Relaxed structures from a DFT study of acetic acid adsorbed on fluorinated bixbyite In2O3(111), with 3.4 bridging F per nm²

They can include metastable forms and reference structures, such as a clean host or a free molecule. Learned potentials proposed many of the starting structures, and made any amorphous part.

A slab (C2F12H4In48O68), relaxed in r2SCAN+rVV10 with the first 43 atoms held:
134
Lattice="14.3236 0 0 -7.1618 12.4046 0 0 0 30" pbc="T T F"
F 4.151 0.143 5.001
F 12.12 3.526 5
F 5.206 8.733 5
F -0.077 6.39 5.285
F 1.662 9.144 5.285
F -1.592 9.274 5.285
O 3.451 6.006 5.653
O -3.689 6.41 5.653
O 0.231 12.391 5.653
O 8.844 3.03 5.839
O 5.36 3.228 5.839
O 7.274 6.145 5.839
O 10.521 0.148 5.889
O 2.026 3.216 5.889
O 8.93 9.039 5.889
In -1.907 5.341 6.19
In 3.485 8.084 6.189
In -1.586 11.382 6.19
In 3.672 1.929 6.34
In 7.034 1.99 6.258
In 10.812 2.217 6.339
In 9.079 5.097 6.258
In 5.365 5.315 6.258
In 6.994 8.256 6.339
In -0.003 8.269 6.433
In 1.715 5.209 6.535
In -3.512 8.311 6.535
In 1.789 11.287 6.535
In 0.351 2.24 6.654
In -5.401 10.977 6.654
In 5.042 11.591 6.654
O 1.878 0.639 6.799
O 12.827 1.309 6.797
O 6.772 10.455 6.797
O -0.246 4.362 7.107
O 3.502 10.012 7.106
O -3.265 10.432 7.107
O 5.278 0.785 7.202
O 11.001 4.179 7.202
O 5.2 7.438 7.201
O -1.668 7.31 7.318
O 1.661 7.307 7.317
O -0.001 10.191 7.318
O 7.313 2.24 8.33
O 5.457 4.936 8.321
O 8.717 5.204 8.327
O 10.555 1.846 8.537
O 3.48 2.338 8.534
O 7.446 8.22 8.531
O 1.929 4.872 8.709
O -3.91 8.284 8.708
O 1.971 11.649 8.704
O 0.293 2.034 8.84
O -5.562 11.137 8.835
O 5.262 11.65 8.832
In 12.542 1.352 9.144
In 2.058 0.87 9.154
In 5.42 1.282 9.209
In 10.489 4.046 9.206
In 5.573 7.064 9.202
In 6.879 10.184 9.152
In -0.004 4.158 9.33
In -3.581 10.329 9.314
In 3.574 10.338 9.31
In 7.158 4.128 9.366
In 8.757 1.201 9.465
In 3.826 4.216 9.457
In 1.79 6.92 9.473
In 8.893 6.979 9.454
In -2.064 7.388 9.478
In 0.274 10.485 9.47
O -0.309 6.249 9.817
O 1.899 9.036 9.773
O -1.605 9.533 9.791
O -1.929 3.397 9.935
O 5.183 9.04 9.93
O -3.264 12.371 9.932
O 6.876 0.04 10.13
O 10.826 5.922 10.133
O 3.788 6.406 10.104
O 5.596 3.038 10.38
O 8.884 3.322 10.38
O 6.998 6.026 10.376
O 12.65 0.949 11.287
O 1.657 0.97 11.298
O 7.16 10.479 11.298
O 9.121 0.843 11.467
O 3.318 4.07 11.456
O 9.001 7.496 11.45
O -3.892 10.215 11.522
O 3.624 10.658 11.518
O 0.226 3.964 11.566
O 1.558 6.959 11.715
O -1.914 7.613 11.802
O 0.378 10.192 11.829
In -0.327 6.094 12.047
In 2.114 9.064 11.966
In -1.764 9.677 11.975
In -1.708 3.033 12.075
In 5.358 9.397 12.098
In -3.66 12.347 12.098
In 7.158 12.402 12.162
In 7.331 0 12.323
In 3.508 6.047 12.3
In 10.604 6.362 12.3
In 10.834 0.175 12.445
In 1.89 2.924 12.444
In 8.731 9.305 12.443
In 8.954 2.954 12.459
In 5.233 3.158 12.457
In 7.263 6.286 12.455
O -2.091 5.027 12.799
O 3.801 8.125 12.759
O -1.775 11.615 12.751
O 7.05 2.11 12.876
O 8.945 5.056 12.871
O 5.457 5.229 12.871
O 3.663 1.836 13.008
O 10.892 2.253 13.004
O 6.915 8.307 13.015
F 0.045 1.878 13.326
F -5.567 11.411 13.331
F 5.495 11.52 13.329
F -4.162 8.127 13.644
F 1.949 11.922 13.648
F 2.222 4.711 13.675
H -1.68 5.029 14.099
O 0.006 6.684 14.139
O -1.204 5.055 15.088
C -0.29 5.96 15.12
H 1.408 5.569 16.263
C 0.466 6.11 16.393
H 0.708 7.157 16.564
H -0.079 5.685 17.231

A slab (C2F12H4In48O68), relaxed in r2SCAN+rVV10 with the first 43 atoms held:
134
Lattice="14.3236 0 0 -7.1618 12.4046 0 0 0 30" pbc="T T F"
F 4.151 0.143 5.001
F 12.12 3.526 5
F 5.206 8.733 5
F -0.077 6.39 5.285
F 1.662 9.144 5.285
F -1.592 9.274 5.285
O 3.451 6.006 5.653
O -3.689 6.41 5.653
O 0.231 12.391 5.653
O 8.844 3.03 5.839
O 5.36 3.228 5.839
O 7.274 6.145 5.839
O 10.521 0.148 5.889
O 2.026 3.216 5.889
O 8.93 9.039 5.889
In -1.907 5.341 6.19
In 3.485 8.084 6.189
In -1.586 11.382 6.19
In 3.672 1.929 6.34
In 7.034 1.99 6.258
In 10.812 2.217 6.339
In 9.079 5.097 6.258
In 5.365 5.315 6.258
In 6.994 8.256 6.339
In -0.003 8.269 6.433
In 1.715 5.209 6.535
In -3.512 8.311 6.535
In 1.789 11.287 6.535
In 0.351 2.24 6.654
In -5.401 10.977 6.654
In 5.042 11.591 6.654
O 1.878 0.639 6.799
O 12.827 1.309 6.797
O 6.772 10.455 6.797
O -0.246 4.362 7.107
O 3.502 10.012 7.106
O -3.265 10.432 7.107
O 5.278 0.785 7.202
O 11.001 4.179 7.202
O 5.2 7.438 7.201
O -1.668 7.31 7.318
O 1.661 7.307 7.317
O -0.001 10.191 7.318
O 7.313 2.24 8.33
O 5.457 4.936 8.321
O 8.717 5.204 8.327
O 10.555 1.846 8.537
O 3.48 2.338 8.534
O 7.446 8.22 8.531
O 1.929 4.872 8.709
O -3.91 8.284 8.708
O 1.971 11.649 8.704
O 0.293 2.034 8.84
O -5.562 11.137 8.835
O 5.262 11.65 8.832
In 12.542 1.352 9.144
In 2.058 0.87 9.154
In 5.42 1.282 9.209
In 10.489 4.046 9.206
In 5.572 7.064 9.202
In 6.879 10.184 9.152
In -0.004 4.158 9.33
In -3.581 10.329 9.314
In 3.574 10.338 9.31
In 7.158 4.128 9.366
In 8.757 1.201 9.466
In 3.826 4.216 9.457
In 1.79 6.92 9.473
In 8.893 6.979 9.454
In -2.064 7.388 9.477
In 0.274 10.485 9.47
O -0.309 6.249 9.817
O 1.899 9.036 9.773
O -1.606 9.533 9.791
O -1.929 3.397 9.935
O 5.183 9.04 9.93
O -3.265 12.371 9.933
O 6.876 0.04 10.13
O 10.826 5.922 10.133
O 3.788 6.406 10.104
O 5.596 3.038 10.38
O 8.884 3.322 10.38
O 6.997 6.026 10.376
O 12.65 0.949 11.287
O 1.657 0.97 11.299
O 7.16 10.479 11.298
O 9.001 7.497 11.45
O 9.12 0.843 11.467
O 3.318 4.07 11.456
O -3.892 10.215 11.522
O 3.624 10.658 11.518
O 0.225 3.965 11.566
O 1.558 6.959 11.715
O -1.915 7.613 11.801
O 0.378 10.192 11.829
In -0.327 6.094 12.048
In 2.114 9.064 11.967
In -1.764 9.677 11.975
In -1.708 3.033 12.075
In 5.358 9.397 12.098
In -3.66 12.347 12.098
In 7.158 12.402 12.162
In 7.331 0 12.323
In 3.508 6.047 12.3
In 10.603 6.362 12.3
In 10.834 0.175 12.444
In 1.89 2.925 12.444
In 8.73 9.305 12.443
In 8.954 2.954 12.459
In 5.233 3.158 12.457
In 7.262 6.286 12.455
O -2.091 5.027 12.8
O 3.801 8.125 12.759
O -1.775 11.614 12.751
O 7.05 2.11 12.876
O 8.945 5.056 12.87
O 5.457 5.229 12.871
O 3.663 1.836 13.009
O 10.892 2.253 13.004
O 6.915 8.307 13.015
F 0.045 1.878 13.326
F -5.567 11.412 13.331
F 5.495 11.52 13.329
F -4.162 8.127 13.643
F 1.949 11.922 13.648
F 2.219 4.713 13.673
H -1.687 5.037 14.097
O 0 6.693 14.138
O -1.219 5.075 15.092
C -0.307 5.981 15.124
H 1.381 5.617 16.291
C 0.433 6.149 16.405
H 0.662 7.2 16.569
H -0.118 5.726 17.24

A slab (C2F12H4In48O68), relaxed in r2SCAN+rVV10 with the first 43 atoms held:
134
Lattice="14.3236 0 0 -7.1618 12.4046 0 0 0 30" pbc="T T F"
F 4.151 0.143 5.001
F 12.12 3.526 5
F 5.206 8.733 5
F -0.077 6.39 5.285
F 1.662 9.144 5.285
F -1.592 9.274 5.285
O 3.451 6.006 5.653
O -3.689 6.41 5.653
O 0.231 12.391 5.653
O 8.844 3.03 5.839
O 5.36 3.228 5.839
O 7.274 6.145 5.839
O 10.521 0.148 5.889
O 2.026 3.216 5.889
O 8.93 9.039 5.889
In -1.907 5.341 6.19
In 3.485 8.084 6.189
In -1.586 11.382 6.19
In 3.672 1.929 6.34
In 7.034 1.99 6.258
In 10.812 2.217 6.339
In 9.079 5.097 6.258
In 5.365 5.315 6.258
In 6.994 8.256 6.339
In -0.003 8.269 6.433
In 1.715 5.209 6.535
In -3.512 8.311 6.535
In 1.789 11.287 6.535
In 0.351 2.24 6.654
In -5.401 10.977 6.654
In 5.042 11.591 6.654
O 1.878 0.639 6.799
O 12.827 1.309 6.797
O 6.772 10.455 6.797
O -0.246 4.362 7.107
O 3.502 10.012 7.106
O -3.265 10.432 7.107
O 5.278 0.785 7.202
O 11.001 4.179 7.202
O 5.2 7.438 7.201
O -1.668 7.31 7.318
O 1.661 7.307 7.317
O -0.001 10.191 7.318
O 7.316 2.26 8.321
O 5.454 4.948 8.327
O 8.724 5.214 8.33
O 10.555 1.846 8.534
O 3.478 2.34 8.532
O 7.443 8.219 8.537
O 1.938 4.877 8.708
O -3.917 8.288 8.704
O 1.973 11.641 8.709
O 0.293 2.021 8.835
O -5.563 11.137 8.832
O 5.249 11.643 8.84
In 6.877 10.187 9.143
In 2.06 0.866 9.153
In 5.415 1.296 9.203
In 12.536 1.349 9.154
In 10.499 4.054 9.209
In 5.571 7.062 9.205
In 0.002 4.141 9.314
In -3.583 10.332 9.311
In 3.558 10.324 9.329
In 7.165 4.136 9.366
In 8.755 1.207 9.457
In 3.828 4.214 9.454
In 1.791 6.924 9.477
In 8.9 6.984 9.466
In -2.06 7.401 9.47
In 0.269 10.496 9.473
O -0.296 6.249 9.79
O 1.9 9.014 9.816
O -1.618 9.533 9.774
O -1.924 3.393 9.933
O 5.179 9.037 9.934
O -3.263 12.374 9.931
O 6.877 0.079 10.104
O 10.846 5.936 10.13
O 3.777 6.416 10.133
O 5.601 3.048 10.376
O 8.891 3.328 10.38
O 7 6.034 10.38
O 1.664 0.963 11.299
O 12.65 0.952 11.298
O 7.172 10.482 11.287
O 9.135 0.84 11.457
O 0.257 3.928 11.522
O 3.327 4.049 11.451
O 9.029 7.479 11.467
O -3.885 10.216 11.519
O 3.611 10.62 11.564
O 0.352 10.276 11.714
O 1.521 6.941 11.801
O -1.858 7.638 11.829
In -0.341 6.04 11.975
In 2.044 9.076 12.046
In -1.749 9.704 11.967
In -1.705 3.063 12.098
In 5.384 9.41 12.075
In -3.66 12.348 12.099
In 0 -0.001 12.162
In 7.328 0.016 12.299
In 3.508 6.005 12.3
In 10.653 6.35 12.323
In 10.842 0.176 12.444
In 1.895 2.91 12.443
In 8.749 9.296 12.444
In 8.968 2.954 12.457
In 5.244 3.149 12.456
In 7.284 6.279 12.459
O -2.014 5.061 12.751
O 3.848 8.083 12.8
O -1.779 11.635 12.76
O 7.062 2.112 12.872
O 8.967 5.052 12.876
O 5.468 5.22 12.871
O 3.668 1.837 13.015
O 10.898 2.256 13.009
O 6.922 8.307 13.003
F 0.058 1.879 13.331
F -5.567 11.405 13.329
F 5.508 11.506 13.326
F 2.199 4.738 13.643
F -4.142 8.133 13.648
F 1.967 11.97 13.674
H 3.636 8.439 14.105
O 1.358 9.063 14.137
O 3.371 8.835 15.091
C 2.129 9.17 15.12
H 1.622 10.832 16.268
C 1.616 9.746 16.394
H 0.586 9.438 16.556
H 2.25 9.48 17.234

A slab (C2F12H4In48O68), relaxed in r2SCAN+rVV10 with the first 43 atoms held:
134
Lattice="14.3236 0 0 -7.1618 12.4046 0 0 0 30" pbc="T T F"
F 4.151 0.143 5.001
F 12.12 3.526 5
F 5.206 8.733 5
F -0.077 6.39 5.285
F 1.662 9.144 5.285
F -1.592 9.274 5.285
O 3.451 6.006 5.653
O -3.689 6.41 5.653
O 0.231 12.391 5.653
O 8.844 3.03 5.839
O 5.36 3.228 5.839
O 7.274 6.145 5.839
O 10.521 0.148 5.889
O 2.026 3.216 5.889
O 8.93 9.039 5.889
In -1.907 5.341 6.19
In 3.485 8.084 6.189
In -1.586 11.382 6.19
In 3.672 1.929 6.34
In 7.034 1.99 6.258
In 10.812 2.217 6.339
In 9.079 5.097 6.258
In 5.365 5.315 6.258
In 6.994 8.256 6.339
In -0.003 8.269 6.433
In 1.715 5.209 6.535
In -3.512 8.311 6.535
In 1.789 11.287 6.535
In 0.351 2.24 6.654
In -5.401 10.977 6.654
In 5.042 11.591 6.654
O 1.878 0.639 6.799
O 12.827 1.309 6.797
O 6.772 10.455 6.797
O -0.246 4.362 7.107
O 3.502 10.012 7.106
O -3.265 10.432 7.107
O 5.278 0.785 7.202
O 11.001 4.179 7.202
O 5.2 7.438 7.201
O -1.668 7.31 7.318
O 1.661 7.307 7.317
O -0.001 10.191 7.318
O 7.313 2.24 8.33
O 5.458 4.936 8.321
O 8.717 5.204 8.327
O 10.555 1.846 8.537
O 3.48 2.338 8.534
O 7.446 8.219 8.531
O 1.929 4.872 8.709
O -3.91 8.284 8.708
O 1.971 11.649 8.704
O 0.293 2.034 8.84
O -5.562 11.137 8.835
O 5.262 11.65 8.832
In 12.542 1.352 9.144
In 2.058 0.87 9.154
In 5.42 1.282 9.209
In 10.489 4.046 9.206
In 5.573 7.064 9.202
In 6.879 10.184 9.152
In -0.004 4.158 9.33
In -3.581 10.329 9.314
In 3.574 10.338 9.31
In 7.158 4.128 9.366
In 8.757 1.201 9.465
In 3.826 4.216 9.457
In 1.79 6.92 9.473
In 8.894 6.979 9.454
In -2.064 7.388 9.477
In 0.274 10.485 9.47
O -0.309 6.249 9.816
O 1.899 9.036 9.773
O -1.605 9.533 9.791
O -1.929 3.397 9.935
O 5.183 9.04 9.93
O -3.264 12.371 9.932
O 6.876 0.04 10.13
O 10.827 5.922 10.134
O 3.788 6.406 10.104
O 5.596 3.038 10.38
O 8.884 3.322 10.38
O 6.998 6.026 10.376
O 12.65 0.949 11.287
O 1.657 0.97 11.298
O 7.16 10.479 11.298
O 9.121 0.843 11.467
O 3.318 4.07 11.456
O 9.001 7.496 11.451
O -3.891 10.215 11.522
O 3.625 10.658 11.518
O 0.226 3.964 11.565
O 1.558 6.958 11.715
O -1.914 7.613 11.802
O 0.378 10.192 11.829
In -0.328 6.094 12.047
In 2.114 9.064 11.966
In -1.764 9.677 11.975
In -1.708 3.033 12.075
In 5.358 9.397 12.098
In -3.66 12.347 12.098
In 7.158 12.402 12.162
In 7.331 0 12.322
In 3.508 6.047 12.299
In 10.604 6.362 12.301
In 10.834 0.175 12.444
In 1.89 2.924 12.443
In 8.731 9.305 12.443
In 8.954 2.954 12.459
In 5.233 3.158 12.457
In 7.263 6.285 12.456
O -2.09 5.027 12.8
O 3.801 8.124 12.759
O -1.775 11.614 12.751
O 7.05 2.11 12.876
O 8.945 5.055 12.871
O 5.457 5.229 12.871
O 3.663 1.835 13.008
O 10.892 2.253 13.004
O 6.915 8.306 13.015
F 0.045 1.878 13.326
F -5.567 11.411 13.331
F 5.495 11.519 13.329
F -4.162 8.127 13.644
F 1.949 11.922 13.648
F 2.221 4.711 13.675
H -1.672 5.027 14.103
O 0.008 6.684 14.139
O -1.19 5.047 15.087
C -0.276 5.953 15.117
H 1.433 5.554 16.238
C 0.492 6.092 16.385
H 0.735 7.137 16.563
H -0.043 5.657 17.224

A slab (C2F12H4In48O68), relaxed in r2SCAN+rVV10 with the first 43 atoms held:
134
Lattice="14.3236 0 0 -7.1618 12.4046 0 0 0 30" pbc="T T F"
F 4.151 0.143 5.001
F 12.12 3.526 5
F 5.206 8.733 5
F -0.077 6.39 5.285
F 1.662 9.144 5.285
F -1.592 9.274 5.285
O 3.451 6.006 5.653
O -3.689 6.41 5.653
O 0.231 12.391 5.653
O 8.844 3.03 5.839
O 5.36 3.228 5.839
O 7.274 6.145 5.839
O 10.521 0.148 5.889
O 2.026 3.216 5.889
O 8.93 9.039 5.889
In -1.907 5.341 6.19
In 3.485 8.084 6.189
In -1.586 11.382 6.19
In 3.672 1.929 6.34
In 7.034 1.99 6.258
In 10.812 2.217 6.339
In 9.079 5.097 6.258
In 5.365 5.315 6.258
In 6.994 8.256 6.339
In -0.003 8.269 6.433
In 1.715 5.209 6.535
In -3.512 8.311 6.535
In 1.789 11.287 6.535
In 0.351 2.24 6.654
In -5.401 10.977 6.654
In 5.042 11.591 6.654
O 1.878 0.639 6.799
O 12.827 1.309 6.797
O 6.772 10.455 6.797
O -0.246 4.362 7.107
O 3.502 10.012 7.106
O -3.265 10.432 7.107
O 5.278 0.785 7.202
O 11.001 4.179 7.202
O 5.2 7.438 7.201
O -1.668 7.31 7.318
O 1.661 7.307 7.317
O -0.001 10.191 7.318
O 7.295 2.254 8.332
O 5.412 4.939 8.34
O 8.715 5.207 8.321
O 10.544 1.85 8.528
O 7.445 8.227 8.527
O 3.484 2.34 8.562
O 1.937 4.866 8.727
O -3.916 8.284 8.695
O 1.966 11.652 8.701
O 0.293 2.021 8.845
O -5.56 11.149 8.838
O 5.259 11.644 8.82
In 12.527 1.35 9.142
In 2.055 0.879 9.181
In 5.411 1.303 9.216
In 10.488 4.053 9.206
In 5.551 7.058 9.209
In 6.879 10.187 9.151
In -0.008 4.145 9.307
In -3.577 10.324 9.29
In 3.577 10.341 9.304
In 7.147 4.144 9.36
In 8.748 1.211 9.458
In 3.809 4.198 9.547
In 1.778 6.92 9.476
In 8.891 6.984 9.451
In -2.071 7.391 9.459
In 0.277 10.494 9.466
O -0.307 6.25 9.776
O 1.908 9.025 9.768
O -1.601 9.525 9.771
O -1.929 3.4 9.926
O 5.183 9.034 9.935
O -3.269 12.365 9.933
O 6.859 0.052 10.122
O 10.83 5.937 10.121
O 3.756 6.389 10.155
O 5.6 3.061 10.417
O 8.879 3.334 10.374
O 7.008 6.047 10.357
O 12.613 0.937 11.251
O 7.17 10.519 11.287
O 9.113 0.841 11.449
O 1.704 1.017 11.375
O 0.238 3.98 11.519
O 9.021 7.493 11.453
O -3.886 10.16 11.478
O 3.628 10.675 11.494
O 3.343 4.004 11.595
O 1.476 6.998 11.791
O -1.882 7.62 11.813
O 0.391 10.218 11.787
In -0.364 6.058 11.965
In 2.118 9.105 11.958
In -1.734 9.662 11.955
In -1.748 3.065 12.093
In 5.365 9.434 12.099
In -3.684 12.233 12.06
In -0.018 0.038 12.158
In 7.318 0.02 12.313
In 3.52 6.098 12.334
In 10.64 6.35 12.318
In 10.829 0.186 12.424
In 7.315 6.342 12.436
In 8.736 9.309 12.436
In 1.773 3.006 12.535
In 8.972 2.969 12.456
In 5.361 3.286 12.522
O -2.031 5.065 12.744
O -1.771 11.561 12.744
O 5.503 5.364 12.831
O 3.792 8.172 12.753
O 7.101 2.127 12.899
O 8.965 5.069 12.865
O 4.056 1.606 13.024
O 10.872 2.252 13.009
O 6.926 8.353 13.011
F -0.238 1.91 13.265
F -5.52 11.4 13.303
F 5.498 11.513 13.312
F -4.144 8.145 13.632
F 1.942 11.901 13.62
F 2.285 5.031 13.734
C 3.591 1.938 14.34
O 2.271 2.137 14.334
O 4.323 3.206 14.579
H 3.642 3.9 14.666
H -3.574 12.372 15.168
H 5.133 0.832 15.344
C 4.05 0.934 15.372
H 3.733 1.269 16.358

A slab (F12In48O66), relaxed in r2SCAN+rVV10 with the first 43 atoms held:
126
Lattice="14.3236 0 0 -7.1618 12.4046 0 0 0 26" pbc="T T F"
F 4.151 0.143 5.001
F 12.12 3.526 5
F 5.206 8.733 5
F -0.077 6.39 5.285
F 1.662 9.144 5.285
F -1.592 9.274 5.285
O 3.451 6.006 5.653
O -3.689 6.41 5.653
O 0.231 12.391 5.653
O 8.844 3.03 5.839
O 5.36 3.228 5.839
O 7.274 6.145 5.839
O 10.521 0.148 5.889
O 2.026 3.216 5.889
O 8.93 9.039 5.889
In -1.907 5.341 6.19
In 3.485 8.084 6.189
In -1.586 11.382 6.19
In 3.672 1.929 6.34
In 7.034 1.99 6.258
In 10.812 2.217 6.339
In 9.079 5.097 6.258
In 5.365 5.315 6.258
In 6.994 8.256 6.339
In -0.003 8.269 6.433
In 1.715 5.209 6.535
In -3.512 8.311 6.535
In 1.789 11.287 6.535
In 0.351 2.24 6.654
In -5.401 10.977 6.654
In 5.042 11.591 6.654
O 1.878 0.639 6.799
O 12.827 1.309 6.797
O 6.772 10.455 6.797
O -0.246 4.362 7.107
O 3.502 10.012 7.106
O -3.265 10.432 7.107
O 5.278 0.785 7.202
O 11.001 4.179 7.202
O 5.2 7.438 7.201
O -1.668 7.31 7.318
O 1.661 7.307 7.317
O -0.001 10.191 7.318
O 7.312 2.246 8.329
O 5.447 4.947 8.329
O 8.719 5.21 8.329
O 10.553 1.845 8.535
O 3.48 2.339 8.536
O 7.444 8.218 8.535
O 1.934 4.873 8.707
O -3.912 8.29 8.707
O 1.97 11.644 8.707
O 0.293 2.021 8.834
O -5.562 11.136 8.834
O 5.26 11.649 8.834
In 2.06 0.867 9.153
In 5.42 1.286 9.209
In 12.538 1.352 9.153
In 10.495 4.052 9.209
In 5.561 7.064 9.209
In 6.879 10.183 9.153
In 0 4.138 9.312
In -3.582 10.332 9.312
In 3.573 10.337 9.312
In 7.159 4.134 9.368
In 8.758 1.205 9.464
In 3.823 4.214 9.464
In 1.782 6.921 9.471
In 8.896 6.983 9.464
In -2.063 7.397 9.472
In 0.272 10.489 9.471
O -0.296 6.25 9.79
O 1.893 9.024 9.789
O -1.605 9.533 9.789
O -1.927 3.396 9.931
O 5.179 9.039 9.93
O -3.26 12.371 9.93
O 6.878 0.046 10.127
O 10.841 5.935 10.127
O 3.757 6.422 10.127
O 5.598 3.042 10.379
O 8.886 3.329 10.379
O 6.993 6.033 10.379
O 1.663 0.964 11.296
O 12.652 0.959 11.296
O 7.161 10.479 11.296
O 9.125 0.848 11.464
O 0.255 3.929 11.515
O 3.33 4.075 11.465
O 9.023 7.48 11.465
O -3.89 10.216 11.516
O 3.627 10.662 11.516
O 1.486 6.969 11.832
O -1.873 7.63 11.828
O 0.379 10.21 11.827
In -0.353 6.032 11.976
In 2.11 9.084 11.974
In -1.765 9.691 11.975
In -1.706 3.06 12.098
In 5.36 9.398 12.098
In -3.662 12.35 12.098
In 14.321 -0.001 12.162
In 7.334 0.01 12.322
In 3.499 6.045 12.323
In 10.644 6.348 12.322
In 10.841 0.184 12.442
In 1.897 2.92 12.442
In 8.739 9.298 12.443
In 8.96 2.957 12.46
In 5.24 3.163 12.46
In 7.278 6.282 12.46
O -2.022 5.056 12.747
O 3.79 8.126 12.748
O -1.775 11.626 12.748
O 7.055 2.115 12.874
O 8.961 5.053 12.874
O 5.462 5.235 12.875
O 3.667 1.84 13.007
O 10.892 2.258 13.007
O 6.918 8.305 13.007
F 0.058 1.883 13.325
F -5.564 11.41 13.325
F 5.498 11.514 13.325
F 2.174 4.749 13.639
F -4.14 8.144 13.639
F 1.958 11.917 13.639
